Relaxed point defects in BaMg2N2 (P-3m1)

Each is one defect in a periodic cell, named by the atoms that it adds and removes. Nearby atoms may have rearranged, and its site needn't be the most stable one. Unless it was free, the lattice is the bulk crystal's, which may come from another functional.

One N vacancy (Ba12Mg24N23, charge +3), loosely relaxed in r2SCAN:
59
Lattice="7.3584 0 -6.701 -3.6792 6.3725 -6.701 3.6792 6.3725 6.701" pbc="T T T"
Mg 1.403 7.223 -9.299
Mg 5.923 7.161 -9.298
Mg 3.634 4.231 -9.214
N 1.821 5.303 -8.691
N 5.493 5.251 -8.697
Ba 5.506 3.187 -6.835
Ba 3.647 6.319 -6.563
Ba 7.397 6.303 -6.562
Ba -0.072 6.359 -6.562
Ba 1.822 9.616 -6.565
Ba 5.581 9.565 -6.568
N -0.04 4.249 -4.723
N 3.653 4.319 -4.749
N 1.825 7.447 -4.745
N 5.516 7.417 -4.745
N 3.698 10.626 -4.74
N 7.309 10.561 -4.746
N 5.521 1.094 -4.621
N 7.384 4.232 -4.619
N -1.863 7.42 -4.621
Mg 7.361 2.124 -4.299
Mg 3.638 2.261 -4.202
Mg -1.937 5.204 -4.204
Mg 1.806 5.297 -4.156
Mg 5.466 5.285 -4.189
Mg 7.386 8.473 -4.152
Mg 0.005 8.556 -4.186
Mg 5.57 11.649 -4.187
Mg 3.683 8.497 -4.142
Mg 1.848 1.074 -2.559
Mg -0.015 4.248 -2.557
Mg 7.393 4.731 -2.594
Mg 9.204 7.421 -2.558
Mg 3.69 4.298 -2.515
Mg 1.842 7.417 -2.542
Mg 5.536 7.443 -2.54
Mg 0.039 10.59 -2.514
Mg 3.666 10.63 -2.538
N 0.001 2.122 -1.979
N 3.642 2.178 -1.996
N 1.831 5.305 -1.994
N 5.523 5.334 -1.993
N 9.264 5.315 -1.996
N 0.02 8.483 -1.989
N 3.681 8.496 -1.996
N 7.369 8.49 -1.99
N 1.842 11.695 -1.992
Ba 1.835 3.207 -0.138
Ba 3.714 6.408 -0.039
Ba 1.865 9.515 -0.04
Ba 5.467 9.572 -0.039
Ba 7.39 6.425 0.143
N 3.757 4.235 1.952
N 1.857 7.4 1.977
N 5.54 7.466 1.976
Mg 1.98 5.277 2.497
Mg 5.528 5.344 2.546
Mg 3.68 8.495 2.524
Ba 3.695 6.36 6.568

One N vacancy (Ba12Mg24N23, charge +1), relaxed in r2SCAN:
59
Lattice="7.3584 0 -6.701 -3.6792 6.3725 -6.701 3.6792 6.3725 6.701" pbc="T T T"
Mg 5.663 7.33 -9.264
Mg 1.68 7.366 -9.265
Mg 3.669 4.256 -9.229
N 1.827 5.308 -8.697
N 5.517 5.286 -8.697
Ba 5.527 3.172 -6.744
Ba -0.008 6.366 -6.663
Ba 7.376 6.369 -6.663
Ba 3.679 6.335 -6.601
Ba 1.824 9.588 -6.594
Ba 5.551 9.573 -6.595
N 5.508 1.068 -4.709
N -0.008 4.244 -4.725
N 3.673 4.274 -4.735
N 7.366 4.253 -4.708
N -1.835 7.423 -4.706
N 1.84 7.435 -4.729
N 5.516 7.434 -4.729
N 3.682 10.619 -4.727
N 7.343 10.603 -4.736
Mg 7.36 2.123 -4.198
Mg 3.655 2.169 -4.19
Mg -1.863 5.267 -4.193
Mg 1.828 5.29 -4.156
Mg 5.505 5.301 -4.174
Mg -0.002 8.512 -4.174
Mg 7.385 8.494 -4.157
Mg 5.538 11.678 -4.171
Mg 3.68 8.493 -4.141
Mg 7.375 4.426 -2.564
Mg 1.843 1.071 -2.542
Mg -0.007 4.246 -2.543
Mg 3.695 4.253 -2.525
Mg 1.833 7.42 -2.542
Mg 5.536 7.436 -2.541
Mg 9.201 7.425 -2.542
Mg -0.006 10.602 -2.527
Mg 3.673 10.631 -2.542
N 0.003 2.119 -1.987
N 3.66 2.137 -1.997
N 1.844 5.304 -1.99
N 5.523 5.325 -1.994
N 9.215 5.315 -1.996
N 0.01 8.484 -1.992
N 3.679 8.499 -1.988
N 7.364 8.501 -1.991
N 1.833 11.683 -1.989
Ba 1.825 3.193 -0.041
Ba 3.684 6.396 -0.033
Ba 7.36 6.39 0.046
Ba 1.86 9.551 -0.031
Ba 5.502 9.55 -0.028
N 3.701 4.236 1.964
N 1.847 7.426 1.978
N 5.523 7.439 1.977
Mg 1.889 5.307 2.508
Mg 5.507 5.332 2.548
Mg 3.679 8.494 2.526
Ba 3.692 6.383 6.658

One N vacancy (Ba12Mg24N23, charge +2, atomic moments summing to 0.3 μB), relaxed in r2SCAN:
59
Lattice="7.3584 0 -6.701 -3.6792 6.3725 -6.701 3.6792 6.3725 6.701" pbc="T T T"
Mg 5.793 7.244 -9.281
Mg 1.541 7.294 -9.281
Mg 3.652 4.245 -9.223
N 1.824 5.307 -8.696
N 5.506 5.269 -8.695
Ba 5.517 3.179 -6.792
Ba 3.658 6.328 -6.588
Ba 7.387 6.338 -6.604
Ba -0.043 6.367 -6.605
Ba 1.819 9.602 -6.587
Ba 5.572 9.563 -6.589
N 5.514 1.081 -4.661
N -0.023 4.246 -4.722
N 7.376 4.242 -4.663
N 3.664 4.294 -4.74
N -1.849 7.42 -4.661
N 1.833 7.441 -4.736
N 5.516 7.426 -4.736
N 3.69 10.623 -4.735
N 7.328 10.585 -4.738
Mg 7.361 2.124 -4.242
Mg 3.644 2.217 -4.197
Mg -1.901 5.232 -4.197
Mg 1.82 5.292 -4.156
Mg 5.483 5.294 -4.185
Mg 0.003 8.536 -4.184
Mg 7.386 8.488 -4.156
Mg 5.554 11.66 -4.182
Mg 3.681 8.495 -4.143
Mg 7.384 4.577 -2.581
Mg 1.848 1.069 -2.549
Mg -0.01 4.25 -2.549
Mg 3.693 4.275 -2.522
Mg 1.835 7.417 -2.542
Mg 5.539 7.439 -2.542
Mg 9.2 7.421 -2.549
Mg 0.015 10.597 -2.521
Mg 3.668 10.634 -2.542
N 0.002 2.121 -1.98
N 3.652 2.157 -1.995
N 1.84 5.303 -1.99
N 5.525 5.329 -1.997
N 9.239 5.314 -1.994
N 0.014 8.483 -1.993
N 3.68 8.498 -1.993
N 7.367 8.498 -1.991
N 1.836 11.687 -1.99
Ba 1.834 3.194 -0.09
Ba 3.701 6.402 -0.038
Ba 1.857 9.528 -0.037
Ba 5.485 9.562 -0.036
Ba 7.377 6.413 0.101
N 3.727 4.237 1.961
N 1.852 7.413 1.979
N 5.53 7.454 1.978
Mg 1.937 5.292 2.503
Mg 5.515 5.337 2.546
Mg 3.679 8.495 2.527
Ba 3.689 6.373 6.612

One Ba vacancy (Ba11Mg24N24, charge -2), relaxed in r2SCAN:
59
Lattice="7.3584 0 -6.701 -3.6792 6.3725 -6.701 3.6792 6.3725 6.701" pbc="T T T"
Mg 3.713 4.186 -9.192
Mg 1.773 7.432 -9.194
Mg 5.553 7.489 -9.192
N 1.868 5.303 -8.666
N 5.51 5.33 -8.663
N 3.663 8.472 -8.663
Ba 5.61 2.995 -6.684
Ba 1.84 3.192 -6.705
Ba -0.204 6.384 -6.681
Ba 3.675 6.363 -6.745
Ba 5.639 9.729 -6.68
N 7.327 4.191 -4.76
N -0.03 4.301 -4.76
N 3.745 10.618 -4.757
N 3.647 4.236 -4.705
N 5.545 7.406 -4.708
N 1.85 7.467 -4.708
N 5.45 1.079 -4.619
N -1.786 7.483 -4.617
N 7.378 10.547 -4.618
Mg 7.345 1.977 -4.183
Mg 5.491 5.272 -4.192
Mg -1.957 5.393 -4.183
Mg 1.825 5.351 -4.193
Mg 3.726 8.485 -4.19
Mg 5.653 11.74 -4.184
Mg 3.618 2.108 -4.138
Mg 7.403 8.445 -4.137
Mg 0.021 8.554 -4.138
Mg 7.339 4.184 -2.572
Mg -0.041 4.293 -2.573
Mg 3.743 10.631 -2.57
Mg 1.71 1 -2.528
Mg 3.635 4.253 -2.517
Mg 9.317 7.347 -2.528
Mg 5.537 7.387 -2.519
Mg 1.871 7.469 -2.518
Mg 0.015 10.762 -2.527
N -0.016 2.191 -2.093
N 9.146 5.257 -2.095
N 1.91 11.661 -2.092
N 3.615 2.12 -1.951
N 1.817 5.334 -2.005
N 5.511 5.273 -2.002
N 3.717 8.502 -2.002
N 7.39 8.438 -1.949
N 0.033 8.547 -1.949
Ba 1.721 3.017 -0.031
Ba 5.52 3.186 -0.005
Ba 7.57 6.348 -0.028
Ba 0.005 6.367 -0.006
Ba 3.679 6.366 0.035
Ba 1.754 9.746 -0.028
N 3.697 4.265 1.953
N 1.85 7.409 1.952
N 5.494 7.437 1.952
Mg 1.807 5.251 2.48
Mg 5.586 5.307 2.482
Mg 3.649 8.552 2.481

One Mg vacancy (Ba12Mg23N24, charge -2), loosely relaxed in r2SCAN:
59
Lattice="7.3584 0 -6.701 -3.6792 6.3725 -6.701 3.6792 6.3725 6.701" pbc="T T T"
Ba 3.707 6.493 -13.013
Mg 2.023 7.521 -9.438
Mg 5.349 7.558 -9.438
Mg 3.746 4.234 -9.248
N 1.881 5.276 -8.712
N 5.534 5.327 -8.719
N 3.677 8.497 -8.497
Ba 0.06 6.416 -6.87
Ba 3.705 6.338 -6.78
Ba 5.536 9.597 -6.782
Ba 1.884 3.172 -6.688
Ba 5.612 3.117 -6.315
N 5.271 0.894 -4.806
N 7.336 4.547 -4.805
N -1.57 7.312 -4.803
N 0.069 4.197 -4.704
N 3.678 4.218 -4.721
N 1.907 7.417 -4.701
N 5.501 7.502 -4.701
N 3.63 10.574 -4.7
N 7.384 10.637 -4.724
Mg 1.821 5.321 -4.178
Mg 5.499 5.438 -4.152
Mg 0.121 8.455 -4.151
Mg 3.679 8.498 -4.228
Mg 7.359 8.477 -4.179
Mg 5.418 11.603 -4.15
Mg 3.558 1.978 -4.143
Mg -1.65 5.285 -4.144
Mg 7.341 4.043 -2.738
Mg 1.745 1.053 -2.456
Mg 0.053 4.175 -2.457
Mg 3.632 4.2 -2.546
Mg 1.903 7.433 -2.526
Mg 5.487 7.492 -2.526
Mg 9.236 7.522 -2.46
Mg 3.645 10.568 -2.525
Mg -0.02 10.691 -2.548
N -0.001 2.126 -1.963
N 3.683 2.105 -2.014
N 1.834 5.326 -1.985
N 5.467 5.296 -2.013
N 9.176 5.32 -2.015
N 3.679 8.497 -1.964
N 7.348 8.485 -1.987
N 0.011 8.552 -2.012
N 1.856 11.682 -1.989
Ba 7.353 6.288 -0.174
Ba -0.083 6.409 -0.172
Ba 5.478 3.188 -0.083
Ba 3.655 6.34 0.018
Ba 1.827 9.612 0.016
Ba 1.733 3.151 0.379
N 3.654 4.268 1.978
N 5.436 7.405 2.001
N 1.853 7.524 1.996
Mg 5.536 5.323 2.52
Mg 3.679 8.5 2.521
Mg 1.772 5.49 2.558

One interstitial N atom (Ba12Mg24N25, charge +1, atomic moments summing to 1.4 μB), loosely relaxed in r2SCAN:
61
Lattice="7.3584 0 -6.701 -3.6792 6.3725 -6.701 3.6792 6.3725 6.701" pbc="T T T"
Mg 5.716 7.341 -9.301
Mg 3.657 4.259 -9.237
Mg 1.589 7.278 -9.223
N 4.078 8.813 -8.93
N 1.797 5.243 -8.709
N 5.51 5.314 -8.714
N 3.265 8.135 -8.212
Ba 5.516 3.185 -6.781
Ba 0.005 6.376 -6.614
Ba 7.368 6.36 -6.643
Ba 5.501 9.529 -6.618
Ba 3.693 6.211 -6.52
N 5.522 1.075 -4.65
N -0.009 4.244 -4.719
N 3.668 4.242 -4.668
N 7.371 4.291 -4.741
N -1.825 7.423 -4.731
N 1.839 7.422 -4.72
N 5.519 7.423 -4.725
N 3.677 10.624 -4.736
N 7.343 10.597 -4.742
Mg 7.377 2.154 -4.292
Mg 3.653 2.176 -4.167
Mg -1.876 5.266 -4.201
Mg 5.508 5.28 -4.161
Mg 0.026 8.535 -4.184
Mg 3.67 8.482 -4.164
Mg 7.38 8.502 -4.166
Mg 5.54 11.649 -4.178
Mg 1.819 5.273 -4.132
Mg 7.429 4.526 -2.601
Mg 5.539 7.43 -2.552
Mg 9.206 7.446 -2.557
Mg 1.835 1.069 -2.535
Mg 3.692 4.238 -2.516
Mg -0.021 4.257 -2.542
Mg 1.836 7.421 -2.545
Mg -0.007 10.612 -2.527
Mg 3.658 10.621 -2.548
N -0.01 2.138 -1.975
N 3.628 2.122 -1.983
N 1.842 5.306 -1.976
N 5.549 5.315 -1.995
N 9.244 5.37 -2.009
N 0.03 8.49 -2.001
N 3.681 8.482 -1.994
N 7.366 8.505 -1.993
N 1.827 11.686 -1.986
Ba 1.846 3.202 -0.077
Ba 3.696 6.4 -0.055
Ba 5.495 9.559 -0.061
Ba 0.01 12.706 -0.068
Ba 1.826 9.571 -0.038
Ba 5.479 3.296 0.11
Ba 7.381 6.407 0.077
N 3.704 4.251 1.992
N 1.856 7.444 1.961
N 5.522 7.444 1.977
Mg 1.939 5.339 2.486
Mg 3.683 8.508 2.527
Mg 5.508 5.343 2.553

One interstitial N atom (Ba12Mg24N25, charge -1), loosely relaxed in r2SCAN:
61
Lattice="7.3584 0 -6.701 -3.6792 6.3725 -6.701 3.6792 6.3725 6.701" pbc="T T T"
Mg 5.822 7.208 -9.301
Mg 3.724 4.24 -9.236
Mg 1.759 7.472 -9.212
N 4.164 8.171 -8.906
N 5.615 5.185 -8.744
N 1.872 5.318 -8.686
N 3.197 8.764 -8.143
Ba 3.7 6.467 -6.808
Ba 5.432 9.473 -6.797
Ba 1.849 3.197 -6.71
Ba 5.51 3.206 -6.678
Ba 0.086 6.385 -6.674
Ba 7.353 6.335 -6.615
N -1.722 7.355 -4.791
N 5.543 1.071 -4.674
N 0.044 4.19 -4.738
N 3.679 4.226 -4.715
N 7.331 4.202 -4.653
N 1.862 7.424 -4.684
N 5.532 7.439 -4.709
N 3.663 10.642 -4.66
N 7.371 10.606 -4.715
Mg 7.504 2.035 -4.221
Mg 3.643 2.115 -4.174
Mg -1.802 5.188 -4.232
Mg 1.877 5.296 -4.187
Mg 5.456 5.338 -4.171
Mg 0.056 8.512 -4.162
Mg 3.687 8.502 -4.181
Mg 7.35 8.508 -4.174
Mg 5.551 11.668 -4.148
Mg 1.82 1.042 -2.522
Mg 0.04 4.192 -2.548
Mg 3.682 4.228 -2.537
Mg 7.229 4.291 -2.488
Mg 1.886 7.399 -2.537
Mg 5.527 7.45 -2.526
Mg 9.171 7.424 -2.52
Mg -0.03 10.591 -2.505
Mg 3.691 10.626 -2.519
N -0.003 2.075 -1.981
N 3.588 2.114 -2.016
N 1.859 5.275 -1.984
N 5.45 5.379 -2.008
N 0.112 8.44 -2.001
N 3.704 8.5 -1.967
N 7.364 8.492 -1.977
N 1.827 11.665 -1.952
N 9.151 5.279 -1.943
Ba 1.85 3.165 -0.06
Ba 1.807 9.542 -0.065
Ba 3.685 6.364 -0.018
Ba 0.002 12.694 -0.013
Ba 5.36 3.289 0.149
Ba 7.363 6.293 0.055
N 1.812 7.398 1.998
N 5.501 7.398 1.985
N 3.623 4.257 2.091
Mg 3.662 8.45 2.517
Mg 1.813 5.256 2.583
Mg 5.49 5.306 2.586

One interstitial N atom (Ba12Mg24N25, charge -3), relaxed in r2SCAN:
61
Lattice="7.3584 0 -6.701 -3.6792 6.3725 -6.701 3.6792 6.3725 6.701" pbc="T T T"
Ba 3.679 6.377 -13.347
N 3.676 6.374 -10.052
Mg 3.702 4.391 -9.247
Mg 1.949 7.335 -9.247
Mg 5.378 7.39 -9.245
N 1.685 5.178 -8.482
N 5.704 5.245 -8.489
N 3.642 8.691 -8.492
Ba 3.679 6.369 -6.76
Ba 5.515 3.185 -6.703
Ba -0.007 6.369 -6.701
Ba 5.509 9.561 -6.701
N 5.33 1.126 -4.921
N -1.691 7.57 -4.922
N 7.394 10.426 -4.909
N 7.351 4.238 -4.679
N -0.013 4.259 -4.676
N 3.657 4.266 -4.719
N 1.864 7.447 -4.72
N 5.512 7.407 -4.719
N 3.69 10.625 -4.672
Mg 7.328 1.981 -4.161
Mg 3.643 2.123 -4.181
Mg 1.839 5.321 -4.193
Mg 5.507 5.305 -4.191
Mg -1.952 5.412 -4.156
Mg 0.016 8.529 -4.181
Mg 3.687 8.49 -4.192
Mg 7.374 8.466 -4.177
Mg 5.655 11.729 -4.16
Mg 3.661 4.256 -2.558
Mg 1.856 7.447 -2.559
Mg 5.519 7.411 -2.557
Mg 1.837 1.051 -2.511
Mg 0.034 4.249 -2.524
Mg 7.339 4.278 -2.526
Mg 9.207 7.438 -2.51
Mg -0.01 10.628 -2.513
Mg 3.659 10.589 -2.52
N 0.02 2.108 -1.984
N 3.688 2.111 -2.028
N 1.875 5.338 -2.017
N 5.477 5.325 -2.014
N 9.201 5.336 -1.986
N 3.683 8.449 -2.017
N -0.015 8.495 -2.028
N 7.362 8.506 -2.024
N 1.811 11.671 -1.985
Ba 5.457 3.158 -0.072
Ba 0.007 6.444 -0.074
Ba 5.566 9.51 -0.072
Ba 3.673 6.373 -0.002
Ba 1.786 3.24 0.068
Ba 7.353 6.297 0.071
Ba 1.909 9.589 0.071
N 3.672 4.294 2.013
N 1.878 7.421 2.014
N 5.481 7.408 2.014
Mg 1.836 5.332 2.553
Mg 5.498 5.299 2.556
Mg 3.695 8.488 2.556

One interstitial N atom (Ba12Mg24N25, charge +2, atomic moments summing to 0.7 μB), loosely relaxed in r2SCAN:
61
Lattice="7.3584 0 -6.701 -3.6792 6.3725 -6.701 3.6792 6.3725 6.701" pbc="T T T"
Ba 3.664 6.376 -13.272
Mg 2.134 7.255 -9.272
Mg 3.657 4.258 -9.214
Mg 5.52 7.419 -9.207
N 1.825 5.291 -8.674
N 3.705 8.482 -8.663
N 5.521 5.304 -8.643
Ba 5.51 3.198 -6.78
Ba 5.527 9.54 -6.699
Ba 3.703 6.352 -6.575
Ba 1.832 9.533 -6.559
Ba -0.006 6.228 -6.482
N 5.531 1.047 -4.662
N 7.395 4.247 -4.657
N -0.019 4.269 -4.653
N 3.702 4.279 -4.664
N -1.849 7.432 -4.685
N 1.84 7.419 -4.696
N 5.537 7.429 -4.693
N 3.649 10.588 -4.709
N 7.339 10.62 -4.683
Mg 3.691 2.14 -4.308
Mg 5.638 5.324 -4.175
Mg 5.458 11.604 -4.172
Mg 7.377 2.167 -4.147
Mg -1.869 5.281 -4.098
Mg 1.815 5.283 -4.133
Mg -0.008 8.489 -4.132
Mg 3.703 8.496 -4.127
Mg 7.363 8.504 -4.144
Mg 3.739 4.603 -2.567
Mg 1.55 0.913 -2.505
Mg 7.367 4.228 -2.481
Mg 0.018 4.26 -2.485
Mg 1.866 7.436 -2.515
Mg 5.521 7.437 -2.519
Mg 9.2 7.448 -2.505
Mg -0.015 10.626 -2.51
Mg 3.646 10.628 -2.502
N 4.054 2.353 -2.241
N -0.047 2.148 -1.958
N 1.868 5.319 -1.962
N 5.57 5.345 -1.97
N 0.006 8.488 -1.963
N 3.687 8.505 -1.959
N 1.813 11.648 -1.97
N 9.19 5.317 -1.944
N 7.353 8.509 -1.941
N 3.26 1.878 -1.451
Ba 7.361 6.348 -0.059
Ba 5.504 9.542 -0.082
Ba 0.012 6.431 -0.024
Ba 1.782 9.554 -0.013
Ba 3.701 6.416 0.142
Ba 1.742 3.306 0.204
N 3.677 4.259 2.004
N 1.849 7.453 2.016
N 5.518 7.457 2.086
Mg 5.547 5.29 2.554
Mg 1.834 5.358 2.603
Mg 3.651 8.571 2.554

One interstitial N atom (Ba12Mg24N25, charge -2, atomic moments summing to 0.7 μB), loosely relaxed in r2SCAN:
61
Lattice="7.3584 0 -6.701 -3.6792 6.3725 -6.701 3.6792 6.3725 6.701" pbc="T T T"
N 3.677 6.373 -10.052
Mg 3.722 4.327 -9.264
Mg 1.907 7.393 -9.26
Mg 5.384 7.385 -9.241
N 1.765 5.246 -8.561
N 5.696 5.233 -8.516
N 3.64 8.691 -8.515
Ba 7.353 0.009 -6.694
Ba 5.53 3.186 -6.702
Ba 0.009 6.378 -6.702
Ba 3.672 6.372 -6.71
Ba 5.522 9.557 -6.704
N 5.339 1.139 -4.887
N 7.394 10.429 -4.889
N -1.77 7.495 -4.844
N 7.363 4.239 -4.684
N -0.003 4.255 -4.692
N 3.649 4.267 -4.72
N 1.843 7.446 -4.716
N 5.501 7.405 -4.72
N 3.687 10.629 -4.694
Mg 3.639 2.136 -4.18
Mg 1.834 5.322 -4.185
Mg 5.512 5.302 -4.195
Mg -0.005 8.506 -4.162
Mg 3.683 8.502 -4.187
Mg 7.361 8.455 -4.185
Mg 5.648 11.733 -4.164
Mg 7.311 2.047 -4.14
Mg -1.911 5.352 -4.141
Mg 3.667 4.262 -2.552
Mg 1.844 1.051 -2.516
Mg 0.038 4.234 -2.521
Mg 7.354 4.293 -2.518
Mg 1.86 7.449 -2.548
Mg 5.513 7.419 -2.55
Mg 9.199 7.443 -2.513
Mg -0.007 10.617 -2.515
Mg 3.679 10.612 -2.549
N 0.027 2.102 -1.987
N 3.679 2.119 -2.01
N 1.872 5.328 -2.004
N 5.487 5.328 -2.019
N 9.212 5.342 -1.982
N -0.01 8.488 -2.015
N 3.69 8.482 -2.01
N 7.352 8.509 -2.016
N 1.834 11.673 -1.984
Ba 5.472 3.17 -0.065
Ba 0.002 6.423 -0.072
Ba 5.551 9.515 -0.052
Ba 3.686 6.374 -0.003
Ba 1.789 3.224 0.051
Ba 7.342 6.32 0.069
Ba 1.877 9.566 0.063
N 3.666 4.264 2.009
N 1.866 7.414 2.012
N 5.483 7.419 2.005
Mg 5.498 5.297 2.546
Mg 3.684 8.482 2.546
Mg 1.842 5.326 2.55

One interstitial Ba atom (Ba13Mg24N24, charge +2), relaxed in r2SCAN:
61
Lattice="7.3584 0 -6.701 -3.6792 6.3725 -6.701 3.6792 6.3725 6.701" pbc="T T T"
Ba 3.673 6.38 -10.385
Mg 4.687 3.651 -9.618
Mg 0.79 6.836 -9.639
Mg 5.52 8.635 -9.646
N 5.755 5.1 -8.667
N 1.537 5.206 -8.669
N 3.742 8.811 -8.664
Ba 3.683 6.369 -6.951
Ba 5.551 3.186 -6.655
Ba 0 6.366 -6.671
Ba 5.523 9.57 -6.679
N 3.736 4.324 -4.767
N 1.881 7.35 -4.768
N 5.425 7.445 -4.769
N 5.241 1.313 -4.689
N -1.49 7.544 -4.7
N 7.274 10.265 -4.688
N 0.158 4.241 -4.627
N 7.289 4.385 -4.623
N 3.591 10.494 -4.63
Mg 3.39 2.364 -4.28
Mg 1.98 5.314 -4.254
Mg 5.448 5.432 -4.257
Mg 7.295 8.131 -4.277
Mg 3.614 8.374 -4.258
Mg 0.349 8.622 -4.278
Mg -0.71 5.952 -3.662
Mg 5.499 10.373 -3.662
Mg 6.204 2.798 -3.637
Mg 1.766 1.091 -2.553
Mg 9.215 7.359 -2.555
Mg 0.063 10.672 -2.557
Mg 0.295 4 -2.462
Mg 3.62 4.307 -2.52
Mg 7.429 4.634 -2.463
Mg 5.5 7.352 -2.522
Mg 1.921 7.459 -2.521
Mg 3.309 10.48 -2.46
N 3.532 2.162 -2.106
N 7.404 8.343 -2.098
N 0.103 8.61 -2.109
N -0.038 2.018 -2.018
N 5.466 5.275 -2.033
N 9.315 5.329 -2.022
N 1.843 5.372 -2.025
N 3.735 8.46 -2.033
N 1.771 11.774 -2.022
Ba 5.476 3.084 -0.3
Ba -0.066 6.464 -0.317
Ba 5.629 9.568 -0.309
Ba 3.68 6.379 -0.033
Ba 1.725 3.136 0.329
Ba 7.473 6.305 0.331
Ba 1.849 9.706 0.35
N 3.644 4.281 1.959
N 5.505 7.389 1.96
N 1.884 7.453 1.957
Mg 5.447 5.302 2.463
Mg 1.866 5.381 2.466
Mg 3.723 8.441 2.468
Ba 3.684 6.367 6.421

One interstitial Mg atom (Ba12Mg25N24, charge +2), loosely relaxed in r2SCAN:
61
Lattice="7.3584 0 -6.701 -3.6792 6.3725 -6.701 3.6792 6.3725 6.701" pbc="T T T"
Mg 3.678 6.372 -10.055
Mg 3.631 4.054 -9.198
Mg 5.705 7.495 -9.198
Mg 1.693 7.573 -9.198
N 1.933 5.393 -8.777
N 5.401 5.35 -8.775
N 3.701 8.375 -8.778
Ba 5.511 3.188 -6.705
Ba 0.001 6.369 -6.705
Ba 3.674 6.366 -6.669
Ba 5.523 9.567 -6.698
Ba 1.809 3.196 -6.617
Ba 7.374 6.339 -6.619
Ba 1.855 9.591 -6.615
N 0.052 4.214 -4.722
N 3.692 4.242 -4.723
N 7.358 4.311 -4.721
N 1.824 7.424 -4.724
N 5.515 7.451 -4.725
N 3.621 10.593 -4.719
N 5.633 1.023 -4.628
N -1.939 7.352 -4.626
N 7.334 10.746 -4.624
Mg 3.649 2.138 -4.186
Mg 7.399 2.319 -4.206
Mg -1.693 5.174 -4.205
Mg 1.85 5.307 -4.164
Mg 5.515 5.322 -4.162
Mg 0.026 8.514 -4.184
Mg 3.669 8.488 -4.164
Mg 7.36 8.462 -4.183
Mg 5.325 11.627 -4.205
Mg 1.828 1.066 -2.541
Mg 0.03 4.233 -2.521
Mg 3.693 4.257 -2.533
Mg 7.354 4.282 -2.52
Mg 1.836 7.417 -2.534
Mg 5.504 7.443 -2.535
Mg 9.2 7.423 -2.539
Mg 0.006 10.628 -2.539
Mg 3.648 10.6 -2.52
N -0.015 2.132 -1.979
N 3.625 2.159 -1.983
N 1.829 5.305 -1.981
N 5.526 5.307 -1.98
N 9.197 5.293 -1.98
N 7.354 8.434 -1.984
N 0.054 8.525 -1.984
N 3.678 8.504 -1.981
N 1.852 11.693 -1.98
Ba 1.877 3.188 -0.082
Ba 7.344 6.405 -0.087
Ba 1.813 9.532 -0.087
Ba 3.673 6.365 -0.002
N 3.676 4.238 1.979
N 1.83 7.44 1.98
N 5.526 7.439 1.976
Mg 1.85 5.302 2.53
Mg 5.517 5.328 2.531
Mg 3.663 8.489 2.532
Ba 3.675 6.364 6.665

N in place of one Ba atom (Ba11Mg24N25, charge +1), loosely relaxed in r2SCAN:
60
Lattice="7.3584 0 -6.701 -3.6792 6.3725 -6.701 3.6792 6.3725 6.701" pbc="T T T"
Mg 3.778 4.193 -9.211
Mg 5.629 7.347 -9.181
Mg 1.811 7.41 -9.101
N 1.864 5.29 -8.772
N 3.677 8.451 -8.772
N 5.552 5.268 -8.673
Ba 5.618 3.159 -6.894
Ba 5.619 9.676 -6.845
Ba -0.209 6.385 -6.656
Ba 3.712 6.39 -6.663
Ba 1.831 9.555 -6.638
N 6.389 0.777 -5.449
N 7.371 4.19 -4.758
N -0.006 4.3 -4.789
N 3.726 10.603 -4.764
N 3.69 4.248 -4.723
N 5.55 7.39 -4.743
N 1.879 7.454 -4.747
N 5.582 0.842 -4.599
N -1.702 7.428 -4.605
N 7.406 10.493 -4.633
Mg -1.927 5.335 -4.223
Mg 1.851 5.345 -4.21
Mg 5.547 5.273 -4.231
Mg 7.427 8.411 -4.151
Mg 3.737 8.489 -4.208
Mg 7.766 2.249 -4.136
Mg 3.306 2.304 -4.074
Mg 0.055 8.551 -4.139
Mg 5.582 11.25 -4.129
Mg 7.306 4.232 -2.571
Mg 0.018 4.311 -2.623
Mg 5.512 7.409 -2.57
Mg 3.624 10.607 -2.554
Mg 0.032 10.754 -2.556
Mg 1.636 0.916 -2.52
Mg 3.739 4.343 -2.517
Mg 9.361 7.323 -2.543
Mg 1.895 7.45 -2.536
N 0.005 2.204 -2.122
N 9.148 5.238 -2.104
N 1.883 11.644 -2.104
N 3.68 2.123 -2.031
N 1.869 5.314 -2.027
N 5.566 5.319 -2.015
N 0.041 8.501 -1.968
N 3.72 8.509 -2.03
N 7.406 8.45 -1.956
Ba 1.79 3.051 -0.205
Ba 7.411 6.345 -0.219
Ba 5.494 9.594 -0.115
Ba 0.07 6.383 0.012
Ba 3.67 6.41 0.044
Ba 1.73 9.738 -0.039
N 3.724 4.251 1.936
N 1.873 7.386 1.95
N 5.502 7.433 1.936
Mg 1.842 5.237 2.463
Mg 5.591 5.316 2.453
Mg 3.641 8.566 2.455
